Relaxed structures from a DFT study of these cases:
- a Si dangling bond (backed by two O and one Si) with added SH near the interface of SiO2 on Si(110)
- a Si dangling bond (backed by two O and one Si) near the interface of SiO2 on Si(110)

They can include metastable forms and reference structures, such as a clean host or a free molecule. Learned potentials proposed many of the starting structures, and made any amorphous part.

A periodic cell (H6O73SSi152), relaxed in r2SCAN:
232
Lattice="10.8886 0 0 0 11.5491 0 -0.1241 0.8352 31.0585" pbc="T T T"
Si 1.501 4.08 0.538
Si 1.498 0.305 0.606
Si 7.923 2.146 0.628
Si 1.425 7.887 0.648
Si 2.848 6.024 0.688
Si 7.95 6.075 0.651
Si 2.719 9.856 0.688
Si 6.617 0.203 0.836
Si 2.897 2.193 0.766
Si 6.671 4.121 0.85
Si 6.676 8.03 0.845
Si 8.061 9.924 0.807
Si 9.502 2.189 2.429
Si 0.021 4.108 2.435
Si 9.519 6.037 2.449
Si 0.012 0.289 2.485
Si -0.002 7.953 2.539
Si 9.54 9.9 2.615
Si 4.063 6.038 2.699
Si 3.988 9.879 2.679
Si 5.34 0.245 2.764
Si 4.049 2.203 2.784
Si 5.394 4.116 2.777
Si 5.379 7.991 2.767
Si 8.186 2.192 4.443
Si 1.298 0.279 4.496
Si 1.291 4.125 4.466
Si 8.191 6.042 4.452
Si 1.303 7.963 4.518
Si 8.184 9.897 4.548
Si 6.82 0.268 4.569
Si 2.638 2.204 4.612
Si 6.839 4.12 4.586
Si 2.656 6.042 4.558
Si 6.83 7.969 4.588
Si 2.64 9.896 4.57
Si -0.025 0.277 6.444
Si 9.508 2.197 6.407
Si 10.856 4.128 6.415
Si 9.505 6.053 6.417
Si 5.434 0.279 6.472
Si 4.067 2.205 6.48
Si 5.443 4.125 6.479
Si 4.069 6.044 6.452
Si -0.024 7.971 6.457
Si 5.434 7.972 6.483
Si 4.066 9.901 6.458
Si 9.516 9.899 6.475
Si 8.152 2.204 8.343
Si 1.351 4.13 8.338
Si 8.148 6.059 8.35
Si 1.359 0.28 8.363
Si 6.79 0.281 8.392
Si 2.715 2.208 8.394
Si 6.795 4.129 8.395
Si 2.72 6.052 8.376
Si 1.362 7.977 8.368
Si 6.786 7.98 8.409
Si 2.722 9.904 8.392
Si 8.147 9.904 8.383
Si 0 0.282 10.29
Si 5.437 0.286 10.316
Si 4.077 2.21 10.311
Si 9.525 2.206 10.264
Si -0.008 4.138 10.262
Si 5.44 4.133 10.314
Si 4.084 6.059 10.298
Si 9.523 6.065 10.265
Si 0.006 7.984 10.294
Si 5.439 7.986 10.339
Si 4.08 9.909 10.326
Si 9.531 9.905 10.283
Si 2.71 2.213 12.219
Si 8.168 2.208 12.192
Si 1.362 4.148 12.183
Si 6.813 4.14 12.223
Si 2.732 6.066 12.215
Si 8.167 6.071 12.193
Si 1.372 7.99 12.225
Si 8.179 9.912 12.2
Si 1.363 11.829 12.222
Si 6.812 11.828 12.225
Si 6.807 7.999 12.265
Si 2.734 9.915 12.261
Si 4.103 2.2 14.111
Si 9.564 2.211 14.086
Si 0.002 4.149 14.096
Si 5.446 4.131 14.14
Si 4.115 6.087 14.125
Si 9.531 6.084 14.105
Si 0.016 7.995 14.147
Si 9.538 9.906 14.112
Si 5.451 8.01 14.212
Si 4.075 9.925 14.218
Si 0.014 11.831 14.151
Si 5.46 11.843 14.155
Si 1.481 4.135 15.921
Si 2.783 2.193 16.037
Si 8.274 2.22 16.027
Si 6.846 4.112 16.03
Si 2.741 6.093 16.018
Si 8.126 6.077 15.989
Si 8.132 9.916 15.985
Si 1.327 7.997 16.113
Si 1.349 11.865 16.104
Si 6.858 11.881 16.052
Si 6.749 8.009 16.197
Si 2.707 9.921 16.17
Si 0.215 4.193 17.831
Si 9.562 5.958 17.814
Si 4.082 6.006 17.94
Si 9.409 10.004 17.913
Si 4.142 2.233 17.96
Si 9.677 2.343 17.95
Si 5.509 4.139 17.964
Si 10.725 8.006 17.972
Si 5.504 11.878 17.972
Si 4.081 10.044 18.125
Si -0.013 11.821 18.055
Si 5.322 7.968 18.177
O 8.649 5.553 19.146
O 8.302 10.241 19.11
H 3.266 2.227 19.17
O 8.658 2.803 19.173
O 1.077 4.295 19.247
O 3.192 5.885 19.32
O 6.416 4.163 19.35
O 0.894 11.536 19.404
O 6.303 11.857 19.418
O 3.321 10.527 19.523
O 6.071 7.652 19.637
Si 7.988 4.178 19.721
Si 1.974 5.274 20.175
Si 0.554 7.95 20.177
Si 7.347 10.911 20.216
Si 1.925 10.697 20.334
H 8.956 7.45 20.454
O 1.104 6.525 20.718
O 1.492 9.172 20.65
S 9.618 8.434 21.092
O 6.615 9.736 21.062
Si 6.066 8.218 21.153
O 8.245 4.199 21.291
O 8.094 11.862 21.29
O 2.507 4.453 21.443
O 1.965 11.455 21.748
O 4.581 8.269 21.812
O 6.923 7.258 22.167
O 3.122 2.069 22.417
O 4.953 3.967 22.367
Si 3.362 3.663 22.533
Si 7.697 0.808 22.781
O 6.608 1.994 22.756
Si 8.696 4.588 22.776
O 9.121 6.144 22.924
Si 2.085 0.96 22.969
O 9.949 3.692 23.23
O 0.706 1.681 23.42
Si 6.07 3.371 23.393
Si 8.039 7.278 23.369
Si 4.369 8.355 23.419
O 9.03 1.244 23.557
O 8.322 8.863 23.638
O 6.983 11.17 23.578
O 7.354 4.317 23.654
O 3.08 9.238 23.782
Si 10.201 2.268 23.962
O 4.092 6.864 24.01
O 2.923 4.057 24.052
O 5.7 8.995 24.098
Si 7.123 9.749 24.29
O 2.65 11.746 24.283
H 0.253 9.249 24.694
O 0.703 10.097 24.672
O 5.309 3.213 24.826
Si 2.308 10.242 24.792
O 7.726 6.802 24.911
Si 3.877 3.781 25.344
Si 3.589 6.681 25.545
O 10.113 2.511 25.57
O 1.982 6.927 25.651
O 7.464 10.008 25.844
O 10.252 7.127 25.89
O 9.056 4.854 26.14
O 4.003 5.215 26.096
Si 8.775 6.445 26.096
O 3.226 2.672 26.302
O 2.808 9.985 26.317
H 6.488 0.764 26.397
O 4.34 7.834 26.384
Si 9.449 3.406 26.745
Si 0.764 7.007 26.708
Si 6.647 10.946 26.891
Si 4.002 9.239 27.115
O 5.217 10.273 27.123
O 8.11 2.767 27.408
O 8.151 7.024 27.465
O 1.356 1.285 27.573
Si 2.626 2.264 27.732
O 0.831 5.733 27.674
O 0.945 8.284 27.668
O 10.458 3.545 28.008
O 7.427 10.938 28.308
O 9.842 12.031 28.349
O 2.155 3.612 28.505
O 9.632 9.432 28.503
O 3.72 1.47 28.627
Si 0.768 4.438 28.613
O 7.368 4.929 28.713
O 3.764 8.801 28.661
Si 0.521 12.107 28.746
Si 7.436 3.331 28.772
Si 7.404 6.528 28.799
Si 0.307 9.165 28.845
O 5.911 2.822 28.852
O 5.892 7.115 28.866
O 1.077 10.592 28.911
Si 8.903 10.825 28.902
Si 4.731 7.942 29.645
Si 4.786 2.045 29.697
O 8.289 2.888 30.091
O 8.282 6.963 30.103
O 0.666 1.318 30.172
O 0.533 4.847 30.161
O 0.443 8.489 30.306
O 3.774 6.924 30.464
O 8.869 10.895 30.513
O 5.505 0.882 30.558
O 5.487 8.969 30.639
H 3.534 10.698 30.603
O 3.992 3.034 30.702
H 5.596 5.015 30.771

A periodic cell (H6O73SSi152), relaxed in r2SCAN:
232
Lattice="10.8886 0 0 0 11.5491 0 -0.1241 0.8352 31.0585" pbc="T T T"
Si 1.499 4.079 0.531
Si 1.497 0.301 0.604
Si 7.919 2.14 0.633
Si 7.945 6.069 0.647
Si 1.422 7.883 0.645
Si 2.844 6.021 0.693
Si 2.717 9.851 0.689
Si 6.612 0.198 0.842
Si 2.893 2.191 0.765
Si 6.67 8.025 0.837
Si 8.056 9.919 0.806
Si 6.667 4.116 0.852
Si 9.499 2.187 2.431
Si 0.018 4.106 2.431
Si 9.515 6.035 2.446
Si 0.01 0.286 2.484
Si -0.005 7.95 2.538
Si 9.537 9.897 2.614
Si 4.061 6.037 2.701
Si 3.986 9.876 2.681
Si 5.336 0.243 2.768
Si 4.044 2.202 2.784
Si 5.391 4.114 2.78
Si 5.378 7.989 2.764
Si 8.184 2.192 4.444
Si 1.296 0.277 4.496
Si 1.288 4.125 4.464
Si 8.189 6.041 4.452
Si 1.3 7.962 4.52
Si 6.818 0.267 4.571
Si 2.635 2.204 4.613
Si 6.837 4.119 4.588
Si 2.654 6.042 4.56
Si 6.829 7.969 4.586
Si 2.638 9.894 4.572
Si 8.183 9.896 4.55
Si -0.025 0.278 6.445
Si 9.507 2.199 6.408
Si 10.856 4.13 6.415
Si 9.504 6.054 6.419
Si 5.432 0.279 6.474
Si 4.066 2.207 6.482
Si 5.442 4.126 6.482
Si 4.067 6.046 6.455
Si -0.025 7.972 6.462
Si 5.433 7.973 6.483
Si 4.064 9.901 6.46
Si 9.515 9.9 6.478
Si 8.152 2.207 8.343
Si 1.351 4.134 8.34
Si 1.359 0.283 8.364
Si 6.79 0.283 8.393
Si 2.715 2.211 8.397
Si 6.795 4.132 8.399
Si 2.72 6.055 8.381
Si 8.148 6.062 8.353
Si 1.361 7.979 8.377
Si 6.787 7.983 8.409
Si 2.721 9.906 8.397
Si 8.148 9.906 8.388
Si 0 0.286 10.291
Si 5.438 0.289 10.315
Si 4.079 2.215 10.314
Si 9.525 2.211 10.263
Si -0.007 4.143 10.265
Si 5.441 4.139 10.319
Si 4.086 6.065 10.303
Si 9.523 6.07 10.271
Si 0.007 7.988 10.308
Si 5.442 7.991 10.34
Si 4.081 9.912 10.33
Si 9.531 9.909 10.292
Si 2.712 2.219 12.223
Si 8.168 2.216 12.189
Si 6.813 4.148 12.231
Si 1.367 4.158 12.183
Si 2.736 6.074 12.221
Si 8.171 6.078 12.201
Si 1.374 7.996 12.244
Si 8.182 9.915 12.214
Si 1.365 11.834 12.221
Si 6.813 11.832 12.222
Si 6.808 8.005 12.269
Si 2.735 9.921 12.267
Si 4.103 2.207 14.117
Si 9.576 2.226 14.07
Si 0.012 4.161 14.097
Si 4.112 6.095 14.138
Si 9.536 6.093 14.115
Si 9.542 9.911 14.131
Si 0.015 11.838 14.147
Si 5.459 11.849 14.148
Si 5.447 4.139 14.15
Si 0.023 8.003 14.177
Si 5.449 8.019 14.213
Si 4.071 9.931 14.228
Si 1.483 4.138 15.931
Si 2.79 2.197 16.048
Si 8.295 2.24 16.008
Si 6.85 4.123 16.039
Si 2.736 6.1 16.033
Si 8.125 6.09 15.995
Si 8.137 9.923 16.009
Si 6.893 11.903 16.015
Si 1.347 11.873 16.099
Si 1.322 8.005 16.163
Si 6.743 8.02 16.197
Si 2.705 9.934 16.19
Si 0.207 4.198 17.836
Si 9.544 5.955 17.831
Si 9.683 2.336 17.942
Si 9.419 9.988 17.942
Si 5.571 11.903 17.93
Si 4.169 2.235 17.96
Si 5.51 4.154 17.974
Si 4.075 6.018 17.955
Si 10.697 7.993 18.024
Si 4.128 10.103 18.107
Si -0.003 11.812 18.054
Si 5.308 7.989 18.172
O 8.631 2.783 19.138
H 3.305 2.215 19.178
O 8.632 5.537 19.151
O 8.383 10.128 19.217
O 1.063 4.306 19.255
O 3.184 5.889 19.335
O 6.403 4.156 19.371
O 0.947 11.52 19.371
O 6.401 11.827 19.356
O 3.463 10.743 19.504
O 6.071 7.669 19.621
Si 7.983 4.157 19.714
Si 1.957 5.286 20.185
Si 0.644 8.018 20.203
Si 7.382 10.885 20.227
Si 2.033 10.72 20.271
O 1.818 9.117 20.391
O 1.087 6.544 20.719
H 9.105 8.106 21.13
Si 6.057 8.215 21.14
O 6.619 9.732 21.079
O 8.284 4.139 21.276
O 8.093 11.862 21.301
O 2.475 4.458 21.455
S 10.125 8.893 21.502
O 1.936 11.384 21.74
O 4.572 8.259 21.796
O 6.917 7.239 22.134
O 3.073 2.042 22.37
O 4.921 3.939 22.351
Si 3.331 3.634 22.52
Si 7.681 0.806 22.787
O 6.586 1.985 22.753
Si 8.697 4.585 22.753
Si 2.052 0.926 22.94
O 9.101 6.157 22.864
O 9.945 3.706 23.257
O 0.67 1.647 23.389
Si 6.054 3.37 23.375
Si 7.994 7.24 23.37
Si 4.35 8.341 23.4
O 9 1.259 23.574
O 7.334 4.331 23.606
O 8.28 8.827 23.609
O 6.976 11.158 23.578
O 3.059 9.225 23.75
Si 10.19 2.266 23.966
O 2.903 4.004 24.047
O 4.077 6.851 23.993
O 5.677 8.984 24.086
H 0.292 9.407 24.085
Si 7.102 9.731 24.278
O 2.614 11.72 24.261
O 5.31 3.221 24.816
O 0.7 9.936 24.776
Si 2.293 10.212 24.784
O 7.703 6.758 24.903
Si 3.87 3.764 25.337
Si 3.566 6.671 25.529
O 10.125 2.497 25.577
O 1.963 6.918 25.623
O 7.453 9.974 25.831
O 10.225 7.089 25.883
O 9.022 4.821 26.136
O 3.981 5.204 26.077
Si 8.757 6.415 26.095
O 3.242 2.651 26.306
O 2.816 9.998 26.305
H 6.484 0.734 26.375
O 4.318 7.824 26.369
Si 0.745 7.01 26.681
Si 9.447 3.387 26.75
Si 6.647 10.921 26.881
Si 3.992 9.228 27.108
O 5.221 10.245 27.128
O 8.114 2.739 27.418
O 8.126 7.004 27.456
O 1.354 1.28 27.57
Si 2.626 2.256 27.733
O 0.834 5.732 27.651
O 0.937 8.275 27.656
O 10.457 3.547 28.009
O 7.431 10.928 28.294
O 9.844 12.021 28.346
O 2.156 3.611 28.492
O 9.629 9.421 28.508
O 3.711 1.459 28.637
Si 0.772 4.445 28.599
O 7.36 4.911 28.711
O 3.752 8.787 28.653
Si 0.522 12.097 28.743
Si 7.435 3.312 28.775
Si 7.389 6.51 28.796
Si 0.307 9.154 28.835
O 5.91 2.802 28.853
O 5.877 7.096 28.863
O 1.079 10.582 28.902
Si 8.902 10.816 28.899
Si 4.723 7.933 29.64
Si 4.781 2.034 29.701
O 8.286 2.878 30.098
O 0.542 4.855 30.149
O 8.27 6.95 30.096
O 0.666 1.307 30.169
O 0.448 8.482 30.299
O 3.768 6.92 30.467
O 8.859 10.896 30.509
O 5.497 0.873 30.567
O 5.485 8.962 30.628
H 3.533 10.692 30.605
O 3.991 3.03 30.703
H 5.591 5.008 30.774

A periodic cell (H6O73SSi152), relaxed in r2SCAN:
232
Lattice="10.8886 0 0 0 11.5491 0 -0.1241 0.8352 31.0585" pbc="T T T"
Si 1.506 4.074 0.542
Si 1.5 0.302 0.608
Si 7.925 2.145 0.626
Si 7.952 6.072 0.64
Si 1.427 7.882 0.648
Si 2.849 6.02 0.689
Si 2.72 9.852 0.689
Si 6.621 0.201 0.838
Si 2.902 2.188 0.769
Si 6.672 4.12 0.847
Si 6.676 8.026 0.84
Si 8.063 9.919 0.807
Si 9.502 2.189 2.429
Si 0.022 4.107 2.437
Si 9.518 6.036 2.445
Si 0.013 0.288 2.487
Si -0.002 7.95 2.539
Si 9.541 9.898 2.616
Si 4.064 6.036 2.7
Si 3.99 9.876 2.68
Si 5.343 0.242 2.765
Si 4.053 2.201 2.786
Si 5.397 4.115 2.777
Si 5.381 7.989 2.765
Si 8.186 2.192 4.444
Si 1.298 0.279 4.497
Si 1.291 4.125 4.469
Si 8.191 6.042 4.451
Si 1.303 7.963 4.521
Si 6.821 0.267 4.572
Si 2.639 2.204 4.613
Si 6.839 4.12 4.588
Si 2.657 6.042 4.56
Si 6.831 7.969 4.588
Si 2.641 9.895 4.572
Si 8.185 9.896 4.551
Si -0.025 0.278 6.446
Si 9.508 2.199 6.408
Si 10.857 4.13 6.418
Si 9.505 6.055 6.419
Si 5.433 0.28 6.473
Si 4.067 2.207 6.484
Si 5.442 4.127 6.482
Si 4.067 6.047 6.456
Si -0.024 7.972 6.463
Si 5.434 7.974 6.484
Si 4.064 9.902 6.461
Si 9.516 9.9 6.48
Si 8.151 2.207 8.344
Si 1.349 4.134 8.343
Si 1.358 0.283 8.366
Si 6.789 0.283 8.393
Si 2.714 2.212 8.398
Si 6.794 4.133 8.4
Si 2.719 6.055 8.382
Si 8.147 6.062 8.352
Si 1.36 7.979 8.379
Si 6.785 7.983 8.41
Si 2.72 9.907 8.397
Si 8.147 9.906 8.388
Si -0.003 0.286 10.292
Si 5.435 0.289 10.315
Si 4.076 2.215 10.315
Si 9.522 2.212 10.265
Si -0.01 4.143 10.268
Si 5.439 4.139 10.321
Si 4.083 6.065 10.305
Si 9.52 6.07 10.271
Si 0.004 7.988 10.309
Si 5.439 7.991 10.341
Si 4.078 9.912 10.331
Si 9.528 9.909 10.293
Si 2.706 2.22 12.222
Si 8.164 2.216 12.191
Si 6.809 4.149 12.233
Si 1.362 4.158 12.187
Si 2.731 6.074 12.223
Si 8.166 6.079 12.201
Si 1.369 7.996 12.247
Si 8.177 9.915 12.213
Si 1.36 11.835 12.223
Si 6.809 11.832 12.224
Si 6.803 8.005 12.27
Si 2.73 9.921 12.267
Si 4.096 2.208 14.117
Si 9.569 2.227 14.075
Si 0.007 4.161 14.103
Si 4.104 6.095 14.14
Si 9.53 6.093 14.115
Si 9.535 9.911 14.13
Si 0.008 11.839 14.149
Si 5.451 11.85 14.147
Si 5.44 4.139 14.152
Si 0.017 8.003 14.181
Si 5.442 8.018 14.213
Si 4.065 9.93 14.228
Si 1.476 4.14 15.94
Si 2.781 2.198 16.047
Si 8.287 2.242 16.013
Si 6.838 4.124 16.044
Si 2.731 6.101 16.038
Si 8.115 6.088 15.99
Si 8.122 9.924 16.001
Si 6.881 11.905 16.015
Si 1.342 11.873 16.1
Si 1.315 8.007 16.168
Si 6.734 8.018 16.197
Si 2.701 9.934 16.19
Si 0.199 4.201 17.846
Si 9.529 5.952 17.827
Si 9.677 2.335 17.949
Si 9.406 9.991 17.93
Si 5.56 11.902 17.933
Si 4.156 2.231 17.961
Si 5.494 4.152 17.982
Si 4.064 6.022 17.965
Si 10.678 7.992 18.02
Si 4.121 10.097 18.111
Si -0.011 11.809 18.052
Si 5.306 7.987 18.178
O 8.623 2.777 19.145
O 8.608 5.527 19.135
H 3.287 2.21 19.176
O 8.377 10.133 19.21
O 1.048 4.322 19.269
O 3.16 5.911 19.337
O 6.388 4.142 19.377
O 0.929 11.502 19.371
O 6.401 11.836 19.352
O 3.441 10.723 19.503
O 6.072 7.671 19.623
Si 7.969 4.151 19.715
Si 1.94 5.307 20.198
Si 0.6 8.023 20.208
Si 7.38 10.891 20.225
Si 2.012 10.701 20.275
O 1.796 9.099 20.404
O 1.067 6.558 20.741
Si 6.075 8.22 21.141
O 6.605 9.748 21.073
O 8.273 4.144 21.276
O 8.092 11.867 21.299
S 9.93 8.826 21.385
O 2.476 4.479 21.462
O 1.94 11.388 21.732
O 4.59 8.26 21.806
O 6.93 7.253 22.143
O 3.067 2.054 22.36
O 4.923 3.946 22.354
Si 3.331 3.644 22.52
H 10.717 8.89 22.479
Si 8.701 4.589 22.749
Si 7.68 0.808 22.786
O 6.588 1.991 22.752
Si 2.052 0.931 22.926
O 9.132 6.15 22.861
O 9.945 3.698 23.247
Si 8.047 7.269 23.332
O 0.672 1.647 23.386
Si 6.06 3.377 23.374
Si 4.37 8.343 23.409
O 8.998 1.255 23.58
O 7.34 4.335 23.611
O 8.314 8.855 23.628
O 6.969 11.163 23.579
O 3.082 9.228 23.773
Si 10.19 2.263 23.959
O 4.085 6.852 24.002
O 2.908 4.008 24.051
O 5.697 8.979 24.103
O 2.624 11.729 24.247
Si 7.116 9.739 24.283
O 0.701 10.048 24.656
O 5.316 3.22 24.817
Si 2.307 10.23 24.783
O 7.749 6.781 24.876
H 0.224 9.341 25.096
Si 3.877 3.762 25.337
Si 3.583 6.668 25.536
O 10.129 2.502 25.571
O 1.976 6.911 25.648
O 7.47 9.996 25.837
O 10.252 7.125 25.894
O 9.065 4.844 26.135
O 3.991 5.2 26.083
Si 8.775 6.434 26.081
O 3.245 2.651 26.307
O 2.807 9.98 26.308
H 6.493 0.753 26.393
O 4.331 7.82 26.379
Si 9.457 3.397 26.742
Si 0.764 6.994 26.711
Si 6.652 10.934 26.884
Si 4.002 9.229 27.107
O 5.22 10.259 27.109
O 8.116 2.761 27.405
O 8.133 7.013 27.443
O 1.358 1.279 27.574
O 0.944 8.29 27.65
Si 2.632 2.254 27.734
O 0.83 5.735 27.691
O 10.464 3.539 28.007
O 7.43 10.925 28.302
O 9.844 12.023 28.347
O 2.161 3.608 28.498
O 9.637 9.425 28.498
O 3.719 1.459 28.636
Si 0.772 4.429 28.617
O 7.364 4.923 28.705
O 3.763 8.799 28.654
Si 0.522 12.103 28.748
O 5.914 2.81 28.848
Si 7.438 3.324 28.767
Si 7.398 6.522 28.787
Si 0.312 9.159 28.843
O 5.886 7.109 28.859
O 1.079 10.587 28.909
Si 8.904 10.816 28.901
Si 4.73 7.94 29.641
Si 4.789 2.038 29.699
O 8.29 2.886 30.088
O 8.279 6.959 30.088
O 0.666 1.313 30.173
O 0.537 4.832 30.166
O 0.453 8.478 30.299
O 3.772 6.923 30.462
O 8.87 10.887 30.511
O 5.509 0.876 30.561
O 5.488 8.966 30.633
H 3.534 10.695 30.603
O 3.997 3.03 30.703
H 5.595 5.01 30.769

A periodic cell (H6O73SSi152), relaxed in r2SCAN:
232
Lattice="10.8886 0 0 0 11.5491 0 -0.1241 0.8352 31.0585" pbc="T T T"
Si 1.506 4.084 0.532
Si 1.503 0.305 0.603
Si 7.926 2.145 0.631
Si 7.952 6.075 0.641
Si 1.429 7.887 0.642
Si 2.85 6.025 0.693
Si 2.724 9.856 0.686
Si 6.619 0.203 0.841
Si 2.9 2.196 0.764
Si 6.675 4.121 0.849
Si 6.674 8.029 0.83
Si 8.062 9.923 0.805
Si 9.507 2.191 2.43
Si 0.024 4.11 2.431
Si 9.521 6.04 2.443
Si 0.017 0.29 2.484
Si 0.003 7.954 2.537
Si 9.543 9.901 2.615
Si 4.069 6.043 2.702
Si 3.993 9.88 2.678
Si 5.343 0.248 2.768
Si 4.052 2.207 2.783
Si 5.399 4.119 2.778
Si 5.386 7.994 2.76
Si 8.192 2.197 4.443
Si 8.197 6.046 4.45
Si 1.304 0.282 4.494
Si 1.296 4.13 4.463
Si 1.308 7.967 4.519
Si 6.827 0.272 4.57
Si 2.643 2.209 4.612
Si 6.845 4.124 4.586
Si 2.662 6.047 4.56
Si 6.837 7.974 4.584
Si 2.646 9.899 4.57
Si 8.191 9.901 4.551
Si -0.016 0.283 6.444
Si 9.517 2.204 6.406
Si -0.024 4.135 6.414
Si 9.513 6.06 6.417
Si 5.441 0.284 6.473
Si 4.075 2.212 6.481
Si 5.451 4.131 6.481
Si 4.076 6.051 6.454
Si -0.016 7.977 6.462
Si 5.442 7.979 6.481
Si 4.073 9.906 6.458
Si 9.524 9.905 6.48
Si 8.162 2.212 8.342
Si 1.361 4.139 8.338
Si 1.369 0.288 8.363
Si 6.8 0.288 8.391
Si 2.725 2.216 8.396
Si 6.804 4.138 8.397
Si 2.73 6.061 8.381
Si 8.158 6.067 8.351
Si 1.371 7.985 8.376
Si 6.796 7.988 8.407
Si 2.731 9.911 8.395
Si 8.158 9.911 8.39
Si 0.01 0.291 10.29
Si 5.449 0.294 10.313
Si 4.089 2.22 10.314
Si 9.536 2.217 10.261
Si 0.003 4.149 10.263
Si 5.452 4.145 10.319
Si 4.097 6.071 10.302
Si 9.534 6.076 10.268
Si 0.018 7.994 10.308
Si 5.454 7.997 10.34
Si 4.092 9.917 10.329
Si 9.541 9.914 10.296
Si 2.722 2.225 12.222
Si 8.179 2.221 12.188
Si 1.378 4.164 12.181
Si 6.826 4.155 12.228
Si 2.746 6.081 12.221
Si 8.184 6.085 12.2
Si 1.384 8.003 12.245
Si 8.194 9.921 12.221
Si 1.375 11.839 12.22
Si 6.826 11.837 12.22
Si 6.82 8.01 12.268
Si 2.745 9.926 12.265
Si 4.117 2.214 14.114
Si 9.59 2.232 14.068
Si 5.459 4.146 14.147
Si 0.026 4.167 14.096
Si 4.122 6.101 14.137
Si 9.549 6.1 14.114
Si 9.552 9.916 14.143
Si 0.027 11.843 14.148
Si 5.469 11.854 14.142
Si 0.037 8.009 14.182
Si 5.46 8.024 14.211
Si 4.082 9.935 14.226
Si 1.499 4.142 15.929
Si 2.811 2.203 16.047
Si 8.305 2.249 16.002
Si 6.863 4.131 16.033
Si 2.749 6.105 16.034
Si 8.135 6.098 15.991
Si 8.141 9.928 16.023
Si 6.904 11.911 16.006
Si 1.37 11.882 16.092
Si 1.336 8.011 16.17
Si 6.748 8.024 16.198
Si 2.723 9.939 16.192
Si 0.215 4.204 17.828
Si 9.551 5.96 17.828
Si 9.69 2.344 17.935
Si 9.444 9.994 17.946
Si 5.598 11.906 17.928
Si 4.191 2.236 17.961
Si 5.528 4.156 17.97
Si 4.091 6.016 17.953
Si 10.707 7.993 18.029
Si 0.011 11.828 18.035
Si 4.145 10.114 18.112
Si 5.317 7.991 18.178
O 8.649 2.78 19.145
O 8.64 5.529 19.14
H 3.325 2.223 19.178
O 1.069 4.309 19.248
O 3.208 5.868 19.335
O 8.494 10.142 19.289
O 6.466 11.818 19.332
O 6.416 4.149 19.368
O 0.938 11.549 19.376
O 3.473 10.779 19.497
O 6.089 7.667 19.619
Si 7.995 4.155 19.715
Si 1.974 5.276 20.18
Si 0.664 8.011 20.203
Si 7.418 10.88 20.237
O 1.809 9.143 20.319
Si 2.04 10.744 20.255
O 1.122 6.543 20.717
Si 6.082 8.213 21.138
O 6.626 9.737 21.067
O 8.29 4.148 21.277
H 10.093 9.886 21.263
O 8.121 11.843 21.332
O 2.476 4.441 21.451
S 10.125 8.598 21.642
O 1.93 11.383 21.733
O 4.59 8.263 21.786
O 6.918 7.242 22.148
O 4.922 3.935 22.346
O 3.076 2.033 22.374
Si 3.333 3.625 22.521
O 6.599 1.995 22.739
Si 7.68 0.807 22.807
Si 8.699 4.591 22.756
Si 2.05 0.92 22.94
O 9.116 6.157 22.875
O 9.94 3.698 23.256
O 0.665 1.64 23.384
Si 6.058 3.375 23.369
Si 8.017 7.267 23.357
Si 4.353 8.341 23.388
O 8.997 1.251 23.604
O 7.333 4.338 23.606
O 8.266 8.858 23.632
O 6.949 11.174 23.593
O 3.056 9.22 23.727
Si 10.191 2.265 23.973
O 2.906 4 24.046
O 4.082 6.851 23.987
H 0.319 9.413 24.014
O 5.66 8.996 24.096
Si 7.08 9.746 24.297
O 2.607 11.71 24.259
O 5.314 3.215 24.809
O 0.7 9.902 24.752
Si 2.29 10.195 24.771
O 7.72 6.774 24.891
Si 3.876 3.763 25.334
Si 3.578 6.673 25.524
O 10.14 2.504 25.582
O 1.976 6.922 25.626
O 7.43 9.996 25.849
O 10.236 7.088 25.879
O 9.024 4.825 26.13
O 3.992 5.205 26.069
Si 8.763 6.421 26.086
O 3.248 2.653 26.307
O 2.814 9.981 26.292
H 6.459 0.753 26.409
O 4.333 7.823 26.366
Si 0.754 7.015 26.679
Si 9.454 3.396 26.75
Si 6.629 10.937 26.905
Si 3.989 9.223 27.108
O 5.205 10.255 27.155
O 8.122 2.743 27.417
O 8.131 7.007 27.449
O 1.358 1.284 27.571
Si 2.631 2.26 27.734
O 0.846 5.74 27.653
O 0.936 8.282 27.653
O 10.461 3.559 28.01
O 7.428 10.939 28.31
O 9.845 12.027 28.346
O 2.161 3.615 28.493
O 9.628 9.428 28.51
O 3.716 1.464 28.639
Si 0.779 4.453 28.599
O 7.367 4.914 28.71
O 3.744 8.772 28.651
Si 0.524 12.102 28.743
Si 7.442 3.316 28.774
Si 7.396 6.514 28.79
Si 0.307 9.159 28.834
O 5.917 2.805 28.852
O 5.883 7.098 28.86
O 1.079 10.586 28.901
Si 8.904 10.824 28.902
Si 4.726 7.931 29.637
Si 4.787 2.04 29.701
O 8.293 2.881 30.096
O 0.549 4.862 30.15
O 8.277 6.955 30.091
O 0.67 1.312 30.17
O 0.452 8.487 30.298
O 3.779 6.915 30.472
O 8.871 10.904 30.514
O 5.502 0.878 30.568
O 5.487 8.965 30.623
H 3.539 10.696 30.601
O 3.998 3.037 30.702
H 5.599 5.01 30.772
